Relaxed structures: Immm Sr2PdO3(001) on P-3m1 Ac2O3(0001)

2 cells of Sr2PdO3(001) on 2 of Ac2O3(0001), with [010] along [11-20]; the film is strained by +2.3% and +0.5% in the plane and −0.4% along its normal. The learned potential PET-MAD placed the film on the substrate, for up to three pairs of terminations. DFT then relaxed up to 6 Å on each side of the interface, with the rest of the substrate held and the rest of the film rigid, and the same atoms of each slab alone.

The interface (12 Ac, 42 O, 8 Pd and 16 Sr atoms), relaxed in r2SCAN+rVV10:
78
Lattice="4.0848 0 0 0 7.075 0 0 0 56" pbc="T T F"
O 4.077 2.362 7.179
O 2.034 5.9 7.179
Ac 2.034 1.182 7.682
Ac 4.077 4.72 7.682
O 4.076 0.004 9.251
O 2.034 3.542 9.251
Ac 4.081 2.357 10.681
Ac 2.039 5.894 10.681
O 2.044 1.18 11.388
O 0.001 4.717 11.388
O 0 2.358 13.159
O 2.042 5.896 13.159
Ac 2.042 1.179 13.852
Ac 0 4.717 13.852
O 0 0 15.382
O 2.042 3.538 15.382
Ac 0 2.358 16.913
Ac 2.042 5.896 16.913
O 2.042 1.179 17.606
O 0 4.717 17.606
O 0.015 2.362 19.425
O 2.028 5.9 19.425
Ac 2.067 1.179 20.121
Ac 4.061 4.717 20.121
O 0.184 0.026 21.647
O 1.86 3.567 21.647
Ac 0.343 2.354 23.278
Ac 1.705 5.891 23.276
O 2.397 1.102 23.818
O 3.734 4.639 23.819
O 0.849 2.553 25.963
O 1.196 6.091 25.963
Sr 2.853 0.944 26.212
Sr 3.277 4.482 26.212
Pd 0.947 2.632 28.022
Pd 1.098 6.17 28.022
O 2.994 2.739 28.075
O 3.136 6.277 28.075
Sr 3.07 0.928 29.905
Sr 3.06 4.466 29.905
O 0.995 2.685 30.063
O 1.05 6.222 30.063
O 3.064 0.939 32.336
O 3.064 4.476 32.336
Sr 1.023 2.68 32.505
Sr 1.023 6.217 32.505
O 1.019 0.869 34.385
Pd 3.063 0.954 34.377
O 1.019 4.407 34.385
Pd 3.063 4.491 34.377
Sr 1.021 2.68 36.252
Sr 1.021 6.218 36.252
O 3.065 0.94 36.42
O 3.065 4.477 36.42
O 1.022 2.708 38.702
O 1.022 6.245 38.702
Sr 3.065 0.911 38.871
Sr 3.065 4.449 38.871
Pd 1.02 2.723 40.742
Pd 1.02 6.26 40.742
O 3.061 2.638 40.751
O 3.061 6.175 40.751
Sr 3.063 0.912 42.617
Sr 3.063 4.449 42.617
O 1.022 2.708 42.786
O 1.022 6.246 42.786
O 3.069 0.939 45.053
O 3.069 4.476 45.053
Sr 1.018 2.68 45.231
Sr 1.018 6.217 45.231
Pd 3.066 0.952 47.096
Pd 3.066 4.489 47.096
O 1.022 0.87 47.159
O 1.022 4.408 47.159
Sr 1.022 2.68 48.97
Sr 1.022 6.218 48.97
O 3.067 0.949 49.123
O 3.067 4.486 49.123

The strained slab of Immm Sr2PdO3(001) alone (24 O, 8 Pd and 16 Sr atoms), relaxed in r2SCAN+rVV10:
48
Lattice="4.0848 0 0 0 7.075 0 0 0 38.4" pbc="T T F"
O 1.032 2.747 7.631
O 1.032 6.285 7.63
Sr 3.077 0.953 7.809
Sr 3.07 4.491 7.809
O 3.074 2.698 9.621
O 3.074 6.235 9.621
Pd 1.032 2.747 9.661
Pd 1.032 6.285 9.661
Sr 3.074 0.955 11.537
Sr 3.075 4.493 11.537
O 1.032 2.74 11.713
O 1.032 6.278 11.713
O 3.074 0.975 13.974
O 3.074 4.513 13.974
Sr 1.033 2.716 14.143
Sr 1.033 6.254 14.143
O 1.028 0.905 16.023
Pd 3.073 0.99 16.015
O 1.028 4.443 16.023
Pd 3.073 4.528 16.015
Sr 1.031 2.717 17.89
Sr 1.031 6.254 17.89
O 3.075 0.976 18.058
O 3.075 4.513 18.058
O 1.032 2.744 20.34
O 1.032 6.281 20.34
Sr 3.075 0.947 20.509
Sr 3.075 4.485 20.509
O 3.071 2.674 22.389
Pd 1.03 2.759 22.38
O 3.071 6.212 22.389
Pd 1.03 6.296 22.38
Sr 3.073 0.948 24.256
Sr 3.073 4.485 24.256
O 1.032 2.745 24.424
O 1.032 6.282 24.424
O 3.079 0.975 26.691
O 3.079 4.513 26.691
Sr 1.028 2.716 26.869
Sr 1.028 6.253 26.869
Pd 3.076 0.988 28.734
Pd 3.076 4.525 28.734
O 1.032 0.907 28.797
O 1.032 4.444 28.797
Sr 1.032 2.716 30.608
Sr 1.032 6.254 30.608
O 3.077 0.985 30.761
O 3.077 4.522 30.761
